Relaxed point defects in HgAl4Mg9Se16 (C2)

Each is one defect in a periodic cell, named by the atoms that it adds and removes. Nearby atoms may have rearranged, and its site needn't be the most stable one. Unless it was free, the lattice is the bulk crystal's, which may come from another functional.

One Se vacancy (Al12Hg3Mg27Se47, charge +2), relaxed in r2SCAN:
89
Lattice="6.6328 -8.6489 -0.1343 6.6328 8.6489 -0.1343 -3.0649 0 20.5047" pbc="T T T"
Hg 6.754 -2.78 -0.123
Se 8.745 -4.426 0.561
Se 2.142 -1.569 0.63
Se 8.764 1.382 0.591
Al 9.971 3.381 0.692
Al 10.553 -2.902 1.026
Al 3.928 0.024 1.105
Se 5.809 -1.294 1.869
Se 5.809 4.472 1.914
Se 9.687 -1.42 2.768
Se 3.106 1.489 2.823
Se 3.082 -4.219 2.89
Al 5.047 -2.903 3.491
Al 5.005 2.829 3.521
Se 6.833 -4.399 3.881
Al 11.502 -0.487 3.914
Se 6.866 1.455 3.96
Se 6.94 7.205 3.98
Mg 8.864 2.822 4.613
Mg 8.818 -3.012 4.663
Mg 2.339 0.014 4.795
Se 10.938 1.329 5.282
Se 4.322 -1.566 5.382
Se 4.297 4.215 5.391
Mg 6.363 -5.742 6.009
Mg 6.323 0.016 6.004
Mg 6.377 5.686 6.045
Se 8.308 -1.491 6.652
Se 8.369 4.24 6.673
Se 1.697 1.418 6.804
Mg 10.297 -0.095 7.434
Mg 3.72 -2.959 7.496
Mg 3.71 2.815 7.516
Se 5.725 -4.399 8.076
Se 5.718 1.371 8.082
Se 5.715 7.129 8.055
Mg 7.705 -2.903 8.734
Mg 7.706 2.843 8.745
Mg 1.074 -0.025 8.851
Se 9.725 1.408 9.38
Se 3.091 -1.472 9.459
Se 3.093 4.304 9.483
Mg 5.111 -5.798 10.139
Mg 5.097 -0.034 10.136
Mg 5.103 5.736 10.138
Se 7.121 -1.455 10.763
Se 7.123 4.308 10.76
Se 0.501 1.426 10.878
Mg 9.129 -0.012 11.44
Mg 2.503 -2.883 11.524
Mg 2.507 2.883 11.546
Se 4.498 -4.354 12.153
Se 4.499 1.4 12.165
Se 4.503 7.164 12.174
Mg 6.503 -2.916 12.764
Mg 6.498 2.849 12.764
Mg -0.12 -0.035 12.871
Se 8.523 1.467 13.449
Se 1.905 -1.415 13.545
Se 1.902 4.357 13.565
Mg 3.863 -5.675 14.25
Mg 3.882 0.063 14.264
Mg 3.884 5.827 14.274
Se 5.907 -1.499 14.86
Se -0.719 1.436 14.927
Se 5.907 4.272 14.863
Mg 7.917 0.037 15.468
Mg 1.3 -2.836 15.562
Mg 1.306 2.945 15.597
Se 3.311 -4.213 16.279
Se 3.307 1.538 16.274
Se 3.32 7.32 16.291
Al 5.192 -2.868 16.729
Al 5.178 2.887 16.714
Al -1.447 0.066 16.764
Se 7.096 -4.213 17.406
Se 7.094 1.558 17.397
Se 0.458 -1.271 17.45
Se 4.412 -6.965 18.313
Se 4.429 -1.227 18.365
Se 4.452 4.506 18.392
Al -0.271 -2.786 19.129
Al 6.304 0.097 19.1
Al -0.29 2.938 19.249
Se 1.531 -4.339 19.609
Se 8.075 -1.474 19.659
Se 1.489 1.337 19.675
Hg 3.739 8.358 19.849
Hg 3.487 2.934 20.359

One Se vacancy (Al12Hg3Mg27Se47, charge -2), loosely relaxed in r2SCAN:
89
Lattice="6.6328 -8.6489 -0.1343 6.6328 8.6489 -0.1343 -3.0649 0 20.5047" pbc="T T T"
Hg 6.606 -3.029 -0.102
Se 8.787 -4.459 0.511
Se 8.627 1.277 0.533
Se 2.147 -1.542 0.587
Hg 6.535 -7.982 0.748
Al 10.53 -2.812 0.884
Al 3.928 -0.071 1.036
Al 10.551 2.552 1.429
Se 5.815 4.544 1.838
Se 5.85 -1.302 1.876
Se 9.775 -1.355 2.638
Se 3.223 1.496 2.78
Se 3.047 -4.198 2.898
Al 11.498 0.48 2.898
Al 4.988 -2.912 3.447
Al 5.063 2.908 3.422
Se 6.856 -4.308 3.933
Se 6.71 7.657 3.883
Se 6.933 1.591 4.014
Mg 8.898 -2.852 4.488
Mg 2.261 0.064 4.656
Mg 8.918 3.014 4.716
Se 10.871 1.454 5.28
Se 4.298 4.289 5.323
Se 4.285 -1.495 5.355
Mg 6.234 6.017 5.773
Mg 6.317 0.044 5.912
Mg 6.286 -5.753 5.953
Se 8.296 -1.468 6.618
Se 8.192 4.493 6.683
Se 1.707 1.462 6.786
Mg 10.296 -0.005 7.27
Mg 3.683 -2.898 7.428
Mg 3.727 2.872 7.401
Se 5.675 7.195 8.038
Se 5.684 -4.366 8.07
Se 5.712 1.393 8.051
Mg 7.683 2.925 8.65
Mg 7.703 -2.899 8.656
Mg 1.073 -0.009 8.784
Se 9.673 1.429 9.328
Se 3.086 -1.468 9.482
Se 3.093 4.296 9.451
Mg 5.088 -5.812 10.096
Mg 5.109 -0.027 10.091
Mg 5.108 5.752 10.069
Se 7.111 -1.491 10.741
Se 7.108 4.296 10.755
Se 0.484 1.4 10.868
Mg 9.123 -0.021 11.39
Mg 2.518 -2.927 11.532
Mg 2.503 2.86 11.511
Se 4.499 1.368 12.146
Se 4.5 7.144 12.128
Se 4.498 -4.437 12.176
Mg 6.492 -2.95 12.772
Mg 6.514 2.812 12.769
Mg -0.113 -0.067 12.899
Se 8.521 1.394 13.439
Se 1.911 -1.473 13.549
Se 1.894 4.307 13.537
Mg 3.92 -5.827 14.314
Mg 3.898 0.016 14.281
Mg 3.9 5.784 14.258
Se 5.906 4.21 14.834
Se 5.902 -1.557 14.863
Se -0.691 1.27 15.01
Mg 7.935 -0.027 15.535
Mg 1.299 -2.909 15.612
Mg 1.258 2.89 15.613
Se 3.313 -4.304 16.239
Se 3.307 1.531 16.218
Se 3.352 7.251 16.227
Al 5.174 -2.945 16.784
Al 5.195 2.844 16.774
Al -1.385 -0.105 17.008
Se 7.096 -4.264 17.39
Se 7.04 1.452 17.405
Se 0.513 -1.521 17.575
Se 4.476 -7.152 18.415
Se 4.379 -1.354 18.389
Se 4.511 4.474 18.385
Al 6.299 -0.071 19.18
Al -0.319 2.823 19.232
Al -0.164 -3.033 19.425
Se 8.171 -1.451 19.586
Se 1.533 1.329 19.663
Se 1.533 -4.722 19.997
Hg 3.581 2.903 20.366

One Se vacancy (Al12Hg3Mg27Se47, charge +1, atomic moments summing to 0.4 μB), relaxed in r2SCAN:
89
Lattice="6.6328 -8.6489 -0.1343 6.6328 8.6489 -0.1343 -3.0649 0 20.5047" pbc="T T T"
Hg 6.757 -2.789 -0.086
Hg 6.547 2.941 -0.104
Se 8.738 -4.445 0.545
Se 2.134 -1.568 0.622
Se 8.755 1.385 0.591
Al 9.984 3.375 0.728
Al 10.52 -2.88 1.052
Al 3.913 0.034 1.106
Se 5.792 -1.282 1.864
Se 5.792 4.483 1.917
Se 9.649 -1.397 2.701
Se 3.11 1.488 2.829
Se 3.078 -4.198 2.901
Al 5.058 -2.897 3.507
Al 5.008 2.826 3.532
Se 6.869 -4.345 3.902
Se 6.951 7.23 3.926
Se 6.884 1.474 3.968
Al 11.374 -0.772 4.295
Mg 8.882 -2.928 4.642
Mg 8.878 2.851 4.663
Mg 2.286 -0.003 4.786
Se 10.938 1.415 5.258
Se 4.316 -1.546 5.38
Se 4.296 4.193 5.387
Mg 6.342 -5.738 5.984
Mg 6.318 0.028 6.001
Mg 6.322 5.794 5.995
Se 8.276 -1.475 6.669
Se 8.309 4.301 6.683
Se 1.692 1.43 6.808
Mg 10.35 -0.104 7.302
Mg 3.71 -2.963 7.476
Mg 3.707 2.821 7.499
Se 5.726 -4.388 8.076
Se 5.718 1.386 8.089
Se 5.747 7.146 8.118
Mg 7.705 -2.895 8.723
Mg 7.73 2.844 8.72
Mg 1.094 -0.016 8.849
Se 9.738 1.373 9.331
Se 3.111 -1.471 9.462
Se 3.101 4.311 9.482
Mg 5.102 -5.816 10.104
Mg 5.114 -0.033 10.125
Mg 5.122 5.731 10.139
Se 7.132 -1.456 10.773
Se 7.138 4.29 10.765
Se 0.511 1.438 10.883
Mg 9.15 -0.009 11.406
Mg 2.513 -2.89 11.509
Mg 2.518 2.89 11.533
Se 4.507 -4.369 12.14
Se 4.507 1.399 12.162
Se 4.512 7.159 12.179
Mg 6.507 -2.923 12.757
Mg 6.512 2.839 12.762
Mg -0.11 -0.037 12.858
Se 8.536 1.453 13.441
Se 1.914 -1.421 13.537
Se 1.91 4.354 13.564
Mg 3.871 -5.68 14.241
Mg 3.889 0.061 14.257
Mg 3.892 5.823 14.272
Se 5.91 -1.505 14.857
Se -0.715 1.425 14.923
Se 5.912 4.261 14.861
Mg 7.92 0.034 15.467
Mg 1.302 -2.839 15.556
Mg 1.307 2.939 15.591
Se 3.313 -4.215 16.267
Se 3.312 1.536 16.264
Se 3.325 7.316 16.282
Al 5.192 -2.869 16.736
Al 5.181 2.887 16.725
Al -1.441 0.058 16.768
Se 7.09 -4.227 17.395
Se 0.459 -1.287 17.446
Se 7.092 1.549 17.394
Se 4.413 -6.98 18.305
Se 4.427 -1.239 18.374
Se 4.445 4.499 18.389
Al -0.279 -2.796 19.137
Al 6.303 0.089 19.11
Al -0.294 2.925 19.248
Se 1.525 -4.342 19.624
Se 8.06 -1.496 19.63
Se 1.491 1.337 19.669
Hg 3.71 8.34 19.853

One Se vacancy (Al12Hg3Mg27Se47, charge -1, atomic moments summing to 0.5 μB), loosely relaxed in r2SCAN:
89
Lattice="6.6328 -8.6489 -0.1343 6.6328 8.6489 -0.1343 -3.0649 0 20.5047" pbc="T T T"
Hg 6.646 -2.965 -0.121
Hg 6.662 2.894 -0.127
Se 8.786 -4.437 0.545
Se 8.71 1.27 0.531
Hg 6.278 -8.051 0.631
Se 2.078 -1.494 0.645
Al 10.556 -2.833 0.904
Al 3.9 -0.045 1.065
Al 10.623 2.612 1.209
Se 5.831 -1.292 1.858
Se 5.825 4.523 1.856
Se 9.773 -1.361 2.64
Se 3.148 -4.291 2.828
Se 3.187 1.511 2.8
Al 11.555 0.304 2.997
Al 5.027 -2.919 3.437
Al 5.049 2.895 3.444
Se 6.892 -4.312 3.912
Se 6.786 7.561 3.859
Se 6.913 1.555 3.993
Mg 8.908 -2.86 4.524
Mg 2.287 0.061 4.691
Mg 8.901 2.981 4.654
Se 10.903 1.432 5.178
Se 4.284 -1.531 5.338
Se 4.3 4.28 5.336
Mg 6.257 5.97 5.804
Mg 6.305 -5.74 5.938
Mg 6.301 0.033 5.922
Se 8.295 -1.459 6.613
Se 8.22 4.447 6.642
Se 1.693 1.452 6.792
Mg 10.31 -0.011 7.233
Mg 3.679 -2.913 7.437
Mg 3.712 2.866 7.424
Se 5.7 1.385 8.047
Se 5.681 7.195 8.023
Se 5.686 -4.378 8.053
Mg 7.677 2.915 8.644
Mg 7.699 -2.898 8.659
Mg 1.066 -0.005 8.814
Se 9.686 1.427 9.284
Se 3.078 -1.473 9.478
Se 3.085 4.3 9.46
Mg 5.087 -5.81 10.097
Mg 5.101 -0.03 10.098
Mg 5.102 5.762 10.074
Se 7.111 -1.486 10.736
Se 7.105 4.301 10.741
Se 0.475 1.403 10.897
Mg 9.127 -0.013 11.363
Mg 2.504 -2.915 11.544
Mg 2.5 2.864 11.527
Se 4.497 7.155 12.139
Se 4.494 -4.423 12.17
Se 4.498 1.372 12.152
Mg 6.5 -2.95 12.764
Mg 6.508 2.827 12.764
Mg -0.129 -0.052 12.942
Se 8.524 1.409 13.417
Se 1.898 -1.464 13.574
Se 1.896 4.311 13.561
Mg 3.906 -5.795 14.305
Mg 3.896 0.021 14.281
Mg 3.898 5.799 14.27
Se 5.902 -1.558 14.86
Se 5.911 4.224 14.851
Se -0.717 1.296 15.071
Mg 7.93 -0.014 15.495
Mg 1.293 -2.888 15.645
Mg 1.274 2.893 15.633
Se 3.318 1.525 16.24
Se 3.312 -4.291 16.259
Se 3.328 7.263 16.254
Al 5.182 -2.941 16.773
Al 5.203 2.848 16.77
Al -1.433 -0.077 17.039
Se 7.088 -4.271 17.419
Se 7.065 1.459 17.4
Se 0.477 -1.477 17.608
Se 4.402 -1.327 18.378
Se 4.492 4.464 18.404
Se 4.442 -7.146 18.529
Al 6.332 -0.072 19.146
Al -0.317 2.841 19.275
Al -0.234 -2.961 19.428
Se 8.218 -1.468 19.59
Se 1.536 1.337 19.691
Se 1.547 -4.617 19.88

One Mg vacancy (Al12Hg3Mg26Se48, charge -2), relaxed in r2SCAN:
89
Lattice="6.6328 -8.6489 -0.1343 6.6328 8.6489 -0.1343 -3.0649 0 20.5047" pbc="T T T"
Hg 13.239 0.021 -0.221
Hg 6.623 -2.881 -0.086
Hg 6.627 2.891 -0.079
Se 8.729 -4.426 0.534
Se 8.728 1.341 0.544
Se 2.087 -1.533 0.664
Al 10.527 -2.857 1.012
Al 10.535 2.902 1.002
Al 3.895 0.017 1.133
Se 5.792 -7.045 1.875
Se 5.784 -1.289 1.886
Se 5.79 4.484 1.881
Se 9.784 -1.379 2.725
Se 3.137 -4.272 2.867
Se 3.153 1.507 2.862
Al 5.035 -2.92 3.543
Al 11.659 0.022 3.459
Al 5.043 2.879 3.558
Se 6.916 -4.241 4.016
Se 6.903 1.527 4.008
Se 6.917 7.285 3.974
Mg 8.888 -2.779 4.744
Mg 8.999 2.823 4.699
Mg 2.285 0.017 4.8
Se 10.937 1.294 5.307
Se 4.312 -1.519 5.395
Se 4.306 4.275 5.39
Mg 6.257 -5.793 5.976
Mg 6.404 -0.011 6.019
Mg 6.32 5.885 6.065
Se 8.398 -1.339 6.707
Se 8.311 4.331 6.668
Se 1.699 1.457 6.817
Mg 3.712 -2.966 7.475
Mg 3.711 2.859 7.472
Se 5.737 -4.369 8.08
Se 5.708 1.413 8.074
Se 5.644 7.237 8.052
Mg 7.739 -2.824 8.598
Mg 7.792 2.817 8.705
Mg 1.006 -0.07 8.795
Se 9.738 1.377 9.295
Se 3.094 -1.462 9.467
Se 3.088 4.32 9.473
Mg 5.127 5.8 10.002
Mg 5.044 -5.859 10.055
Mg 5.119 -0.032 10.078
Se 7.104 4.308 10.739
Se 7.122 -1.463 10.751
Se 0.497 1.421 10.88
Mg 9.156 0.039 11.3
Mg 2.501 -2.918 11.485
Mg 2.498 2.878 11.481
Se 4.504 -4.389 12.142
Se 4.495 1.385 12.146
Se 4.49 7.143 12.144
Mg 6.503 -2.933 12.712
Mg 6.508 2.839 12.716
Mg -0.142 -0.057 12.838
Se 8.513 1.433 13.423
Se 1.886 -1.45 13.541
Se 1.886 4.316 13.552
Mg 3.869 -5.728 14.226
Mg 3.874 0.036 14.23
Mg 3.876 5.812 14.222
Se 5.892 -1.537 14.841
Se 5.888 4.228 14.843
Se -0.742 1.344 14.967
Mg 7.905 0.018 15.452
Mg 1.266 -2.865 15.576
Mg 1.264 2.899 15.579
Se 3.291 -4.248 16.233
Se 3.292 1.517 16.232
Se 3.296 7.278 16.239
Al 5.162 -2.901 16.733
Al 5.165 2.864 16.736
Al -1.467 -0.017 16.861
Se 7.052 -4.272 17.38
Se 7.052 1.492 17.388
Se 0.421 -1.389 17.511
Se 4.414 -7.065 18.369
Se 4.412 -1.3 18.378
Se 4.412 4.468 18.376
Al 6.305 0.003 19.141
Al -0.33 -2.873 19.266
Al -0.329 2.888 19.265
Se 8.104 -1.551 19.565
Se 1.47 -4.425 19.699
Se 1.476 1.339 19.703

One Mg vacancy (Al12Hg3Mg26Se48, charge -1, atomic moments summing to 0.6 μB), relaxed in r2SCAN:
89
Lattice="6.6328 -8.6489 -0.1343 6.6328 8.6489 -0.1343 -3.0649 0 20.5047" pbc="T T T"
Hg 6.636 -8.623 -0.094
Hg 6.631 -2.878 -0.116
Hg 6.628 2.895 -0.106
Se 8.728 -4.418 0.549
Se 8.729 1.352 0.537
Se 2.097 -1.538 0.679
Al 10.536 -2.859 0.99
Al 10.535 2.907 0.991
Al 3.902 0.019 1.127
Se 5.806 -7.018 1.884
Se 5.793 -1.291 1.878
Se 5.8 4.494 1.873
Se 9.786 -1.357 2.693
Se 3.148 -4.277 2.876
Se 3.153 1.51 2.86
Al 11.661 0.03 3.432
Al 5.025 -2.896 3.526
Al 5.046 2.882 3.526
Se 6.907 1.528 3.987
Se 6.91 7.292 3.969
Se 6.92 -4.193 4.098
Mg 8.99 -2.781 4.68
Mg 8.983 2.832 4.692
Mg 2.286 0.019 4.785
Se 10.912 1.267 5.31
Se 4.302 -1.523 5.395
Se 4.332 4.265 5.393
Mg 6.252 -5.827 6.003
Mg 6.336 0.038 5.985
Mg 6.317 5.9 6.049
Se 8.317 -1.379 6.678
Se 8.303 4.336 6.665
Se 1.699 1.446 6.813
Mg 3.705 -2.96 7.479
Mg 3.701 2.856 7.473
Se 5.731 -4.373 8.075
Se 5.691 1.398 8.073
Se 5.643 7.258 8.063
Mg 7.734 -2.852 8.669
Mg 7.755 2.813 8.673
Mg 1.033 -0.06 8.809
Se 9.71 1.324 9.274
Se 3.093 -1.472 9.47
Se 3.098 4.319 9.475
Mg 5.067 -5.889 10.036
Mg 5.13 5.799 10.026
Mg 5.104 -0.032 10.097
Se 7.118 4.29 10.716
Se 7.107 -1.468 10.762
Se 0.502 1.411 10.883
Mg 9.148 -0.002 11.341
Mg 2.5 -2.921 11.497
Mg 2.499 2.88 11.5
Se 4.491 -4.426 12.113
Se 4.492 1.388 12.149
Se 4.502 7.139 12.152
Mg 6.484 -2.956 12.723
Mg 6.503 2.844 12.721
Mg -0.132 -0.054 12.864
Se 8.513 1.436 13.412
Se 1.891 -1.457 13.544
Se 1.882 4.319 13.557
Mg 3.872 -5.733 14.232
Mg 3.873 0.036 14.241
Mg 3.874 5.809 14.24
Se 5.887 -1.543 14.838
Se 5.892 4.234 14.842
Se -0.739 1.349 14.981
Mg 7.898 0.018 15.448
Mg 1.269 -2.864 15.588
Mg 1.27 2.902 15.595
Se 3.297 -4.248 16.234
Se 3.293 1.514 16.243
Se 3.291 7.287 16.242
Al 5.168 -2.902 16.737
Al 5.166 2.864 16.732
Al -1.468 -0.016 16.871
Se 7.061 -4.263 17.395
Se 7.056 1.499 17.385
Se 0.427 -1.377 17.519
Se 4.417 -7.053 18.38
Se 4.414 -1.288 18.375
Se 4.413 4.473 18.374
Al 6.311 0.011 19.134
Al -0.331 -2.866 19.262
Al -0.322 2.895 19.276
Se 8.125 -1.529 19.569
Se 1.47 -4.417 19.699
Se 1.48 1.337 19.699

One Hg vacancy (Al12Hg2Mg27Se48, charge -2), relaxed in r2SCAN:
89
Lattice="6.6328 -8.6489 -0.1343 6.6328 8.6489 -0.1343 -3.0649 0 20.5047" pbc="T T T"
Hg 6.627 -2.93 -0.136
Se 8.731 -4.425 0.525
Se 1.992 -1.408 0.562
Se 8.694 1.377 0.559
Al 10.506 -2.814 0.885
Al 3.842 -0.046 1.017
Al 10.575 2.853 0.998
Se 5.779 -7.111 1.764
Se 5.8 -1.258 1.847
Se 5.765 4.513 1.859
Se 9.752 -1.383 2.721
Se 3.124 -4.221 2.821
Se 3.166 1.493 2.808
Al 11.656 0.026 3.237
Al 5.024 -2.881 3.436
Al 5.025 2.874 3.436
Se 6.893 -4.223 3.997
Se 6.911 1.559 4.008
Se 6.881 7.314 4.001
Mg 8.932 -2.856 4.606
Mg 8.958 2.931 4.592
Mg 2.289 0.025 4.692
Se 10.924 1.35 5.238
Se 4.307 -1.514 5.373
Se 4.302 4.232 5.381
Mg 6.307 -5.757 5.915
Mg 6.326 0.036 5.936
Mg 6.313 5.808 5.93
Se 8.31 -1.447 6.688
Se 8.312 4.331 6.676
Se 1.684 1.43 6.792
Mg 10.338 -0.041 7.309
Mg 3.713 -2.93 7.438
Mg 3.704 2.827 7.444
Se 5.707 -4.403 8.065
Se 5.709 1.372 8.076
Se 5.702 7.138 8.077
Mg 7.7 -2.914 8.692
Mg 7.709 2.861 8.684
Mg 1.074 -0.026 8.809
Se 9.716 1.396 9.353
Se 3.089 -1.487 9.473
Se 3.085 4.277 9.477
Mg 5.1 -5.804 10.117
Mg 5.1 -0.04 10.116
Mg 5.101 5.724 10.116
Se 7.111 -1.487 10.76
Se 7.115 4.276 10.755
Se 0.485 1.396 10.88
Mg 9.127 -0.026 11.424
Mg 2.501 -2.915 11.54
Mg 2.491 2.861 11.549
Se 4.493 -4.403 12.168
Se 4.492 1.372 12.157
Se 4.498 7.137 12.155
Mg 6.487 -2.931 12.795
Mg 6.497 2.827 12.789
Mg -0.138 -0.042 12.922
Se 8.515 1.429 13.441
Se 1.89 -1.448 13.544
Se 1.887 4.329 13.557
Mg 3.892 -5.758 14.317
Mg 3.874 0.035 14.296
Mg 3.886 5.807 14.302
Se 5.892 -1.516 14.86
Se 5.895 4.231 14.853
Se -0.726 1.349 14.993
Mg 7.91 0.024 15.54
Mg 1.266 -2.858 15.625
Mg 1.237 2.932 15.642
Se 3.303 -4.226 16.236
Se 3.284 1.559 16.222
Se 3.32 7.314 16.231
Al 5.172 -2.884 16.795
Al 5.171 2.872 16.796
Al -1.458 0.027 16.996
Se 7.073 -4.218 17.414
Se 7.035 1.496 17.422
Se 0.443 -1.388 17.51
Se 4.401 -1.263 18.389
Se 4.436 4.516 18.371
Se 4.411 -7.112 18.468
Al 6.352 -0.038 19.213
Al -0.382 2.851 19.229
Al -0.31 -2.812 19.352
Se 1.463 -4.429 19.698
Se 8.193 -1.41 19.671
Se 1.5 1.379 19.679
Hg 3.567 2.912 20.368

One Hg vacancy (Al12Hg2Mg27Se48, charge -1, atomic moments summing to 0.6 μB), loosely relaxed in r2SCAN:
89
Lattice="6.6328 -8.6489 -0.1343 6.6328 8.6489 -0.1343 -3.0649 0 20.5047" pbc="T T T"
Hg 6.63 -2.913 -0.135
Se 8.74 -4.41 0.533
Se 1.978 -1.352 0.493
Se 8.66 1.384 0.558
Al 10.505 -2.811 0.948
Al 3.861 -0.005 1.027
Al 10.526 2.869 0.966
Se 5.714 -7.2 1.664
Se 5.778 -1.268 1.842
Se 5.764 4.52 1.875
Se 9.711 -1.389 2.749
Se 3.101 -4.212 2.787
Se 3.145 1.5 2.807
Al 11.623 0.003 3.267
Al 5.01 -2.891 3.441
Al 5.019 2.868 3.454
Se 6.861 -4.281 3.947
Se 6.902 1.544 3.992
Se 6.869 7.321 3.986
Mg 8.896 -2.906 4.615
Mg 8.928 2.941 4.582
Mg 2.286 0.025 4.711
Se 10.915 1.365 5.21
Se 4.304 -1.525 5.364
Se 4.296 4.226 5.38
Mg 6.304 -5.754 5.94
Mg 6.321 0.035 5.943
Mg 6.305 5.814 5.936
Se 8.298 -1.465 6.669
Se 8.304 4.333 6.662
Se 1.678 1.431 6.796
Mg 10.324 -0.047 7.292
Mg 3.705 -2.933 7.446
Mg 3.7 2.826 7.46
Se 5.704 -4.4 8.068
Se 5.708 1.372 8.072
Se 5.694 7.149 8.069
Mg 7.699 -2.911 8.699
Mg 7.706 2.864 8.681
Mg 1.067 -0.023 8.822
Se 9.714 1.395 9.333
Se 3.086 -1.482 9.471
Se 3.085 4.283 9.483
Mg 5.099 -5.814 10.116
Mg 5.1 -0.04 10.116
Mg 5.1 5.734 10.116
Se 7.115 4.283 10.749
Se 7.114 -1.482 10.761
Se 0.486 1.397 10.897
Mg 9.132 -0.023 11.41
Mg 2.5 -2.911 11.534
Mg 2.493 2.865 11.552
Se 4.496 -4.399 12.165
Se 4.491 1.372 12.16
Se 4.505 7.149 12.164
Mg 6.494 -2.932 12.787
Mg 6.498 2.826 12.773
Mg -0.125 -0.047 12.939
Se 8.521 1.432 13.435
Se 1.9 -1.464 13.562
Se 1.894 4.334 13.571
Mg 3.895 -5.753 14.294
Mg 3.876 0.036 14.289
Mg 3.894 5.815 14.297
Se 5.896 -1.523 14.868
Se 5.902 4.227 14.852
Se -0.713 1.367 15.017
Mg 7.916 0.025 15.52
Mg 1.299 -2.901 15.619
Mg 1.27 2.945 15.653
Se 3.296 1.544 16.241
Se 3.33 7.321 16.248
Se 3.333 -4.277 16.282
Al 5.188 -2.892 16.788
Al 5.178 2.87 16.779
Al -1.428 0.011 16.966
Se 7.102 -4.201 17.447
Se 7.052 1.5 17.422
Se 0.479 -1.389 17.488
Se 4.428 -1.27 18.393
Se 4.434 4.522 18.358
Se 4.476 -7.192 18.564
Al 6.334 0.004 19.206
Al -0.306 -2.812 19.292
Al -0.333 2.871 19.257
Se 1.462 -4.416 19.692
Se 8.217 -1.346 19.745
Se 1.529 1.384 19.678
Hg 3.563 2.955 20.366

One Al vacancy (Al11Hg3Mg27Se48, charge -3), relaxed in r2SCAN:
89
Lattice="6.6328 -8.6489 -0.1343 6.6328 8.6489 -0.1343 -3.0649 0 20.5047" pbc="T T T"
Hg 6.866 2.722 -0.115
Hg 6.605 -8.555 0.186
Se 8.622 -4.321 0.481
Se 2.094 -1.514 0.621
Se 8.702 1.146 0.591
Al 10.502 -2.882 0.915
Al 3.897 0.019 1.07
Se 5.764 4.445 1.78
Se 5.805 -1.219 1.877
Se 5.804 -7.019 2.031
Se 9.856 -1.413 2.735
Se 3.157 1.523 2.841
Se 3.118 -4.067 2.919
Al 11.781 -0.044 3.334
Al 5.065 2.871 3.436
Al 4.957 -2.853 3.486
Se 6.91 -4.135 4.027
Se 6.964 1.606 4.047
Se 6.953 7.19 4.086
Mg 9.061 3.005 4.518
Mg 8.969 -2.846 4.614
Mg 2.319 -0.013 4.714
Se 10.959 1.323 5.273
Se 4.324 4.218 5.394
Se 4.389 -1.406 5.465
Mg 6.317 -5.746 5.851
Mg 6.394 0.105 5.979
Mg 6.378 5.703 6
Se 8.356 -1.429 6.703
Se 8.381 4.274 6.744
Se 1.675 1.432 6.794
Mg 10.383 -0.047 7.325
Mg 3.74 -2.906 7.425
Mg 3.706 2.807 7.435
Se 5.729 -4.407 8.04
Se 5.734 1.411 8.132
Se 5.725 7.106 8.104
Mg 7.712 -2.925 8.657
Mg 7.751 2.863 8.741
Mg 1.083 -0.032 8.797
Se 9.747 1.373 9.379
Se 3.094 -1.478 9.491
Se 3.086 4.26 9.481
Mg 5.128 -5.811 10.069
Mg 5.107 -0.039 10.126
Mg 5.097 5.707 10.129
Se 7.126 -1.497 10.729
Se 7.118 4.287 10.796
Se 0.49 1.375 10.889
Mg 9.132 -0.051 11.416
Mg 2.496 2.841 11.543
Mg 2.489 -2.881 11.559
Se 4.505 -4.377 12.087
Se 4.487 1.358 12.178
Se 4.496 7.118 12.174
Mg 6.506 -2.94 12.75
Mg 6.474 2.839 12.809
Mg -0.13 -0.071 12.928
Se 8.494 1.426 13.401
Se 1.892 4.316 13.548
Se 1.872 -1.477 13.606
Mg 3.869 -5.734 14.181
Mg 3.864 0.007 14.316
Mg 3.88 5.796 14.321
Se 5.899 -1.54 14.802
Se -0.771 1.39 14.938
Se 5.891 4.242 14.876
Mg 7.844 0.057 15.505
Mg 1.24 2.908 15.626
Mg 1.256 -2.884 15.756
Se 3.33 -4.265 16.126
Se 3.279 1.555 16.213
Se 3.254 7.347 16.206
Al 5.171 -2.921 16.734
Al 5.149 2.892 16.82
Al -1.535 0.076 16.905
Se 7.051 -4.267 17.382
Se 7.004 1.495 17.405
Se 0.348 -1.258 17.469
Se 4.397 -1.316 18.274
Se 4.344 4.53 18.348
Se 4.335 -7.026 18.407
Al -0.316 -2.845 19.21
Al 6.232 -0.023 19.2
Al -0.402 2.913 19.301
Se 1.394 -4.367 19.434
Se 8.119 -1.515 19.558
Se 1.429 1.421 19.705
Hg 3.252 -2.861 20.272
